Relaxed surfaces of Nb3Ga (Pm-3n)

Miller indices refer to the conventional cell with roughly a = 5.2 Å. A slab's termination, or an adsorbate's site, needn't be the most stable one. Unless it was free, the lattice is the bulk crystal's, which may come from another functional.

A (100) slab (12 Ga and 36 Nb atoms), relaxed in r2SCAN with the first 18 atoms held:
48
Lattice="5.1637 0 0 0 10.3275 0 0 0 30.2712" pbc="T T F"
Nb 2.582 0 12.554
Nb 2.582 5.164 12.554
Ga 0 0 13.845
Nb 1.291 2.582 13.845
Nb 3.873 2.582 13.845
Ga 0 5.164 13.845
Nb 1.291 7.746 13.845
Nb 3.873 7.746 13.845
Nb 2.582 0 15.136
Nb 2.582 5.164 15.136
Nb 0 1.291 16.427
Ga 2.582 2.582 16.427
Nb 0 3.873 16.427
Nb 0 6.455 16.427
Ga 2.582 7.746 16.427
Nb 0 9.037 16.427
Nb 2.582 0 17.717
Nb 2.582 5.164 17.717
Nb 2.582 0 7.496
Ga 0 0 8.681
Ga 0 5.164 8.687
Nb 1.346 2.539 8.791
Nb 3.818 2.539 8.791
Nb 1.346 7.789 8.791
Nb 3.818 7.789 8.791
Nb 2.582 5.164 9.752
Nb 2.582 0 9.929
Nb 0 1.327 11.256
Ga 2.582 2.605 11.307
Nb 0 3.909 11.251
Nb 0 6.418 11.251
Ga 2.582 7.722 11.307
Nb 0 9.001 11.256
Ga 0 0 18.951
Nb 1.287 2.538 19.018
Nb 3.876 2.538 19.018
Ga 0 5.164 18.953
Nb 1.287 7.789 19.018
Nb 3.876 7.789 19.018
Nb 2.582 5.164 20.316
Nb 2.582 0 20.457
Nb 0 1.236 21.438
Nb 0 9.092 21.438
Nb 0 3.912 21.479
Nb 0 6.416 21.479
Ga 2.582 2.612 21.601
Ga 2.582 7.715 21.601
Nb 2.582 5.164 22.737

A (100) slab (6 Ga and 18 Nb atoms), relaxed in r2SCAN with the first 8 atoms held:
24
Lattice="5.1637 0 0 0 5.1637 0 0 0 28.9802" pbc="T T F"
Nb 1.291 0 12.554
Nb 3.873 0 12.554
Ga 2.582 2.582 12.554
Nb 0 2.582 13.845
Ga 0 0 15.136
Nb 2.582 1.291 15.136
Nb 2.582 3.873 15.136
Nb 0 2.582 16.427
Ga 2.582 2.582 7.458
Nb 1.239 0 7.559
Nb 3.925 0 7.559
Nb 0 2.582 8.553
Ga 0 0 10.039
Nb 2.582 1.289 9.97
Nb 2.582 3.875 9.97
Nb 0 2.582 11.295
Nb 1.299 0 17.719
Nb 3.865 0 17.719
Ga 2.582 2.582 17.68
Nb 0 2.582 19.084
Nb 2.582 1.334 20.218
Nb 2.582 3.83 20.218
Ga 0 0 20.326
Nb 0 2.582 21.489

A (111) slab (16 Ga and 48 Nb atoms), relaxed in r2SCAN:
64
Lattice="7.3026 0 0 0 12.6485 0 0 0 26.7051" pbc="T T F"
Ga 7.3 12.644 7.679
Nb 4.352 0.549 8.286
Nb 1.939 2.278 8.305
Nb 4.667 3.421 8.311
Nb 0.635 6.899 8.34
Nb 5.678 8.662 8.307
Nb 1.004 9.829 8.313
Ga 0.003 4.216 8.991
Ga 3.649 10.541 9.021
Nb 1.868 0.077 9.643
Nb 6.296 1.571 9.646
Nb 2.825 4.666 9.618
Nb 5.49 6.441 9.618
Nb 2.628 7.872 9.631
Nb 6.433 10.998 9.659
Ga 3.652 2.101 10.503
Ga 7.299 8.444 10.528
Nb 0.94 2.604 11.082
Nb 5.424 4.232 11.06
Nb 0.937 5.842 11.065
Nb 4.574 8.91 11.073
Nb 1.789 10.538 11.103
Nb 4.589 12.154 11.098
Ga 0.008 0.002 11.892
Ga 3.644 6.324 11.884
Nb 2.746 0.472 12.63
Nb 5.508 2.119 12.633
Nb 2.693 3.719 12.6
Nb 6.357 6.817 12.632
Nb 1.885 8.442 12.628
Nb 6.373 10.048 12.661
Ga 7.293 4.224 13.347
Ga 3.661 10.533 13.358
Nb 4.581 4.708 14.044
Nb 0.905 1.636 14.075
Nb 1.766 6.315 14.077
Nb 4.597 7.94 14.073
Nb 0.958 11.038 14.105
Nb 5.446 12.638 14.072
Ga 3.643 2.106 14.813
Ga 0.008 8.433 14.822
Nb 6.365 2.603 15.607
Nb 1.862 4.218 15.602
Nb 6.379 5.847 15.632
Nb 2.714 8.914 15.64
Nb 5.53 10.524 15.645
Nb 2.711 12.152 15.623
Ga 7.302 0.007 16.202
Ga 3.655 6.312 16.178
Nb 4.521 3.759 17.046
Nb 4.657 0.537 17.059
Nb 1.783 2.031 17.062
Nb 1.024 6.885 17.074
Nb 5.464 8.316 17.087
Nb 0.826 10.09 17.087
Ga 0.003 4.216 17.684
Ga 3.649 10.541 17.714
Nb 6.602 1.559 18.419
Nb 2.648 4.927 18.392
Nb 5.276 6.094 18.398
Nb 3.016 7.858 18.365
Nb 6.287 11.335 18.394
Nb 1.712 12.478 18.4
Ga 3.654 2.113 19.026

A (211) slab (10 Ga and 30 Nb atoms), relaxed in r2SCAN:
40
Lattice="7.3026 0 0 0 8.9438 0 0 0 24.2664" pbc="T T F"
Nb 1.005 2.321 7.664
Nb 6.298 6.793 7.664
Ga 3.658 1.4 8.022
Nb 5.552 3.518 8.009
Ga 3.645 5.872 8.022
Nb 1.75 7.99 8.009
Nb 6.53 0.776 8.518
Nb 0.772 5.248 8.518
Nb 2.701 3.714 9.48
Nb 4.601 8.186 9.48
Nb 1.78 0.715 9.963
Nb 5.523 5.187 9.963
Ga 0.018 2.977 10.134
Ga 7.284 7.449 10.134
Nb 4.594 2.258 10.535
Nb 2.709 6.73 10.535
Nb 6.358 0.736 11.608
Nb 0.945 5.208 11.608
Ga 3.651 0 12.133
Nb 1.9 2.236 12.133
Ga 3.651 4.472 12.133
Nb 5.403 6.708 12.133
Nb 6.358 3.736 12.658
Nb 0.945 8.207 12.658
Nb 4.594 2.213 13.731
Nb 2.709 6.685 13.731
Ga 0.018 1.495 14.132
Ga 7.284 5.967 14.132
Nb 1.78 3.757 14.303
Nb 5.523 8.229 14.303
Nb 2.701 0.758 14.786
Nb 4.601 5.23 14.786
Nb 6.53 3.696 15.748
Nb 0.772 8.168 15.748
Ga 3.658 3.072 16.244
Ga 3.645 7.544 16.244
Nb 5.552 0.954 16.258
Nb 1.75 5.426 16.258
Nb 1.005 2.151 16.603
Nb 6.298 6.623 16.603

A (210) slab (20 Ga and 60 Nb atoms), relaxed in r2SCAN:
80
Lattice="5.1637 0 0 0 23.0929 0 0 0 26.3264" pbc="T T F"
Ga 0 22.959 7.643
Nb 0 4.614 8.178
Nb 0 16.196 8.158
Nb 2.582 0.375 8.537
Ga 2.582 3.346 8.518
Ga 2.582 14.936 8.499
Nb 2.582 6.182 8.643
Nb 2.582 11.878 8.597
Nb 1.389 9.23 8.732
Nb 3.775 9.23 8.732
Nb 2.582 17.741 8.657
Nb 1.353 20.78 8.731
Nb 3.811 20.78 8.731
Nb 0 2.297 9.114
Nb 0 13.935 9.176
Ga 0 6.901 9.725
Ga 0 18.452 9.747
Nb 0 11.521 10.169
Nb 0 0.042 10.359
Nb 2.582 1.694 10.827
Nb 1.307 4.602 10.805
Nb 3.857 4.602 10.805
Nb 2.582 7.499 10.784
Nb 2.582 13.22 10.769
Nb 1.305 16.136 10.813
Nb 3.858 16.136 10.813
Nb 2.582 19.04 10.812
Ga 2.582 10.392 10.952
Ga 2.582 21.952 10.952
Nb 0 9.198 11.45
Nb 0 20.747 11.467
Ga 0 2.339 12.021
Ga 0 13.842 11.991
Nb 0 6.888 12.586
Nb 0 18.444 12.603
Nb 2.582 2.921 13.132
Nb 1.289 11.529 13.146
Nb 3.875 11.529 13.146
Nb 2.582 14.467 13.104
Nb 1.289 0.018 13.18
Nb 3.875 0.018 13.18
Ga 2.582 5.773 13.163
Nb 2.582 8.626 13.194
Ga 2.582 17.32 13.163
Nb 2.582 20.172 13.222
Nb 0 4.658 13.74
Nb 0 16.195 13.723
Ga 0 9.207 14.305
Ga 0 20.797 14.335
Nb 0 2.348 14.876
Nb 0 13.892 14.859
Ga 2.582 1.154 15.374
Ga 2.582 12.687 15.374
Nb 2.582 4.047 15.542
Nb 1.307 6.944 15.521
Nb 3.857 6.944 15.521
Nb 2.582 9.852 15.5
Nb 2.582 15.6 15.514
Nb 1.305 18.503 15.514
Nb 3.858 18.503 15.514
Nb 2.582 21.419 15.557
Nb 0 11.505 15.967
Nb 0 0.025 16.157
Ga 0 4.645 16.601
Ga 0 16.188 16.58
Nb 0 9.25 17.213
Nb 0 20.705 17.151
Nb 1.389 2.316 17.595
Nb 3.775 2.316 17.595
Nb 1.353 13.86 17.595
Nb 3.811 13.86 17.595
Nb 2.582 5.364 17.683
Nb 2.582 16.898 17.67
Nb 2.582 22.762 17.729
Ga 2.582 8.2 17.808
Nb 2.582 11.171 17.789
Ga 2.582 19.704 17.827
Nb 0 6.933 18.148
Nb 0 18.444 18.168
Ga 0 11.681 18.683

A (110) slab (6 Ga and 18 Nb atoms), relaxed in r2SCAN with the first 8 atoms held:
24
Lattice="5.1637 0 0 0 7.3026 0 0 0 24.8211" pbc="T T F"
Ga 2.582 0 11.041
Ga 0 3.651 11.041
Nb 2.582 4.564 11.954
Nb 0 6.39 11.954
Nb 1.291 1.826 12.867
Nb 3.873 1.826 12.867
Nb 0 4.564 13.78
Nb 2.582 6.39 13.78
Ga 0 0.15 7.635
Ga 2.582 3.501 7.635
Nb 2.582 0.811 8.365
Nb 0 2.84 8.365
Nb 1.291 5.477 9.168
Nb 3.873 5.477 9.168
Nb 0 0.989 10.21
Nb 2.582 2.662 10.21
Ga 0 0.023 14.63
Ga 2.582 3.629 14.63
Nb 2.582 0.962 15.764
Nb 0 2.689 15.764
Nb 1.291 5.477 16.352
Nb 3.873 5.477 16.352
Nb 0 0.673 17.27
Nb 2.582 2.978 17.27

A (310) slab (28 Ga and 84 Nb atoms), relaxed in r2SCAN:
112
Lattice="5.1637 0 0 0 32.6583 0 0 0 26.2104" pbc="T T F"
Nb 1.368 30.122 7.734
Nb 3.796 30.122 7.734
Nb 2.582 0.112 7.944
Nb 2.582 16.874 7.85
Nb 0 4.43 8.002
Ga 2.582 19.639 8.137
Nb 0 20.94 8.062
Ga 2.582 3.146 8.184
Ga 0 11.206 8.307
Ga 0 27.71 8.359
Nb 0 2.062 8.735
Nb 2.582 5.905 8.683
Nb 0 18.456 8.654
Nb 2.582 22.429 8.709
Nb 1.36 8.907 9.124
Nb 3.803 8.907 9.124
Nb 1.353 25.348 9.236
Nb 3.81 25.348 9.236
Nb 2.582 11.582 9.267
Nb 2.582 28.077 9.387
Nb 0 32.203 9.426
Nb 0 16.012 9.454
Ga 2.582 14.668 9.69
Ga 0 6.467 9.854
Ga 0 22.916 9.936
Nb 0 13.407 10.102
Nb 2.582 17.576 10.136
Ga 2.582 30.976 10.055
Nb 2.582 1.168 10.23
Nb 0 29.729 10.383
Nb 1.3 4.036 10.628
Nb 3.863 4.036 10.628
Nb 1.282 20.449 10.602
Nb 3.881 20.449 10.602
Nb 2.582 6.912 10.984
Nb 0 11.026 11.024
Nb 2.582 23.287 11.063
Nb 0 27.365 11.197
Ga 0 1.603 11.523
Ga 2.582 9.781 11.478
Ga 0 17.998 11.455
Ga 2.582 26.149 11.635
Nb 2.582 12.629 11.692
Nb 0 8.529 11.841
Nb 0 24.915 11.944
Nb 2.582 28.97 12.046
Nb 1.28 15.49 12.164
Nb 3.884 15.49 12.164
Nb 1.289 31.808 12.376
Nb 3.875 31.808 12.376
Nb 2.582 18.394 12.626
Nb 2.582 2.08 12.695
Nb 0 6.083 12.686
Nb 0 22.427 12.753
Ga 0 13.073 12.982
Ga 2.582 4.899 13.105
Ga 2.582 21.228 13.105
Ga 0 29.383 13.228
Nb 0 3.715 13.525
Nb 2.582 7.718 13.516
Nb 0 20.029 13.458
Nb 2.582 24.062 13.584
Nb 1.289 10.648 13.834
Nb 3.875 10.648 13.834
Nb 1.28 26.966 14.047
Nb 3.884 26.966 14.047
Nb 2.582 13.486 14.165
Nb 0 17.541 14.267
Nb 0 1.268 14.369
Nb 2.582 29.827 14.518
Ga 2.582 16.307 14.575
Ga 2.582 0.016 14.732
Ga 0 8.194 14.687
Ga 0 24.458 14.756
Nb 0 15.091 15.013
Nb 2.582 19.168 15.148
Nb 2.582 2.885 15.226
Nb 0 31.43 15.186
Nb 1.3 5.762 15.582
Nb 3.863 5.762 15.582
Nb 1.282 22.007 15.608
Nb 3.881 22.007 15.608
Nb 0 12.727 15.827
Nb 2.582 8.63 15.981
Nb 2.582 24.88 16.075
Nb 0 29.048 16.108
Ga 2.582 11.479 16.155
Ga 0 19.54 16.275
Ga 0 3.331 16.357
Ga 2.582 27.788 16.521
Nb 0 10.253 16.785
Nb 2.582 14.378 16.823
Nb 0 26.443 16.756
Nb 2.582 30.873 16.944
Nb 1.353 17.108 16.975
Nb 3.81 17.108 16.975
Nb 1.36 0.89 17.087
Nb 3.803 0.89 17.087
Nb 2.582 3.893 17.528
Nb 0 7.735 17.476
Nb 2.582 20.026 17.501
Nb 0 24 17.556
Ga 0 14.746 17.851
Ga 0 31.25 17.903
Ga 2.582 6.652 18.026
Nb 0 21.516 18.148
Ga 2.582 22.817 18.073
Nb 0 5.367 18.208
Nb 2.582 9.686 18.266
Nb 2.582 25.582 18.36
Nb 1.368 12.333 18.477
Nb 3.796 12.333 18.477

A (221) slab (24 Ga and 72 Nb atoms), relaxed in r2SCAN:
96
Lattice="11.5464 0 0 -4.6186 13.8557 0 0 0 25.1075" pbc="T T F"
Ga 1.166 0.308 7.629
Nb 7.984 5.88 7.648
Nb 5.667 12.751 7.633
Nb 8.013 0.546 8.091
Nb 5.693 7.451 8.084
Nb -0.38 4.471 8.428
Nb 5.52 4.591 8.368
Ga 2.379 4.677 8.411
Nb -2.771 11.517 8.41
Nb 3.167 11.514 8.393
Ga 0.019 11.62 8.409
Nb 10.31 1.498 8.802
Nb 7.976 8.46 8.848
Nb 3.502 0.331 9.104
Nb 8.152 3.784 9.11
Nb 5.83 10.678 9.142
Ga 5.813 1.924 9.246
Nb 1.23 7.254 9.176
Ga 3.519 8.856 9.25
Nb 1.136 2.322 9.536
Nb -1.187 9.276 9.573
Nb -1.721 6.136 9.837
Nb 4.106 6.139 9.944
Nb -4.081 13.007 10
Nb 1.794 13.066 9.952
Ga 6.962 6.17 10.152
Ga 4.641 13.09 10.154
Nb 3.477 3.046 10.405
Nb 1.143 9.969 10.385
Nb 8.115 1.721 10.812
Nb 1.061 5.278 10.758
Nb 5.813 8.653 10.823
Nb -1.234 12.193 10.787
Ga 10.389 3.462 10.889
Ga -3.459 10.386 10.916
Nb 5.76 3.879 11.233
Nb 3.441 10.801 11.26
Nb 5.177 0.72 11.706
Ga 2.321 0.775 11.701
Nb 11.034 0.793 11.721
Nb 2.856 7.646 11.702
Ga 0.002 7.709 11.711
Nb 8.716 7.725 11.693
Nb 8.082 4.581 12.142
Nb 5.777 11.5 12.178
Nb 1.214 3.288 12.471
Nb -1.105 10.201 12.476
Ga 3.472 5.007 12.552
Nb 5.723 6.733 12.632
Ga 1.146 11.928 12.555
Nb 3.404 13.646 12.637
Nb -1.158 5.435 12.93
Nb -3.463 12.354 12.965
Ga 6.916 2.304 13.406
Nb 9.75 2.286 13.387
Nb 4.061 2.359 13.401
Ga 4.617 9.226 13.397
Nb 7.449 9.21 13.414
Nb 1.763 9.289 13.405
Nb 1.177 6.134 13.848
Nb -1.141 13.055 13.874
Ga 8.078 6.549 14.191
Ga 5.776 13.473 14.219
Nb 1.122 1.358 14.295
Nb 5.853 4.741 14.32
Nb -1.194 8.281 14.284
Nb 3.558 11.657 14.349
Nb 5.76 0.033 14.702
Nb 3.476 6.966 14.722
Ga -0.022 3.845 14.954
Ga -2.343 10.764 14.956
Nb 8.699 3.927 15.107
Nb 2.825 3.869 15.155
Nb 0.513 10.795 15.163
Nb 6.339 10.799 15.27
Nb 5.806 7.659 15.534
Nb 8.101 0.757 15.571
Ga 3.424 1.155 15.862
Ga 1.1 8.078 15.857
Nb 3.389 9.681 15.931
Nb 5.735 2.748 16.003
Nb -1.211 6.257 15.966
Nb -3.533 13.151 15.998
Nb 10.473 1.581 16.305
Nb 8.189 8.474 16.259
Ga 4.6 5.315 16.699
Nb 1.451 5.421 16.715
Nb 7.389 5.418 16.698
Nb -0.902 12.344 16.739
Ga 2.24 12.258 16.697
Nb 4.999 12.464 16.679
Nb 1.224 2.534 17.017
Nb -1.075 9.484 17.024
Ga 8.071 2.771 17.478
Nb -1.049 4.184 17.475
Nb -3.365 11.055 17.459

A (321) slab (16 Ga and 48 Nb atoms), relaxed in r2SCAN with the first 24 atoms held:
64
Lattice="8.9438 0 0 2.9813 11.1549 0 0 0 25.4755" pbc="T T F"
Nb 5.217 5.777 11.185
Nb 3.727 8.565 11.185
Nb 8.199 1.992 11.53
Nb 9.689 7.569 11.53
Ga 5.963 10.358 11.53
Ga 10.434 10.358 11.53
Nb 5.217 0.996 11.875
Nb 3.727 3.785 11.875
Nb 2.236 1.793 12.565
Nb 9.689 4.581 12.565
Nb 6.708 3.586 12.91
Ga 2.981 6.374 12.91
Ga 7.453 6.374 12.91
Nb 8.199 9.163 12.91
Nb 5.217 8.167 13.255
Nb 3.727 10.956 13.255
Nb 6.708 0.598 13.945
Nb 11.18 8.964 13.945
Ga 4.472 2.39 14.29
Ga 8.944 2.39 14.29
Nb 5.217 5.179 14.29
Nb 6.708 10.757 14.29
Nb 2.236 4.183 14.635
Nb 9.689 6.972 14.635
Ga 8.935 0.068 7.647
Nb 5.22 2.582 7.645
Ga 7.266 11.146 7.551
Nb 6.747 8.196 7.726
Nb 2.083 1.893 7.807
Nb 9.76 4.608 8.02
Nb 8.245 2.668 8.544
Nb 6.6 5.368 8.488
Nb 3.771 4.256 8.803
Ga 4.41 7.18 8.788
Nb 5.17 9.908 8.787
Ga 8.931 7.157 8.885
Nb 6.675 0.635 9.098
Nb 11.081 9.027 9.101
Nb 3.686 1.457 9.814
Nb 8.21 9.743 9.818
Nb 2.262 5.958 10.099
Nb 0.818 0.391 10.214
Ga 1.514 3.185 10.236
Ga 5.966 3.186 10.222
Nb 8.197 4.948 10.446
Nb 6.67 7.8 10.497
Nb 8.193 4.954 15.366
Nb 6.716 7.805 15.378
Ga 4.472 9.602 15.523
Nb 3.724 6.845 15.621
Ga 8.971 9.564 15.622
Nb 2.207 1.243 15.78
Nb 6.637 2.912 15.941
Nb 8.335 0.261 16.13
Nb 5.217 1.026 16.555
Nb 3.84 3.781 16.619
Nb 9.656 3.035 16.862
Nb 2.31 8.63 16.94
Ga 5.995 5.589 16.953
Ga 1.638 5.658 16.984
Nb 8.319 7.199 17.2
Nb 6.672 9.938 17.224
Nb 4.971 8.115 17.781
Nb 4.142 10.811 17.912
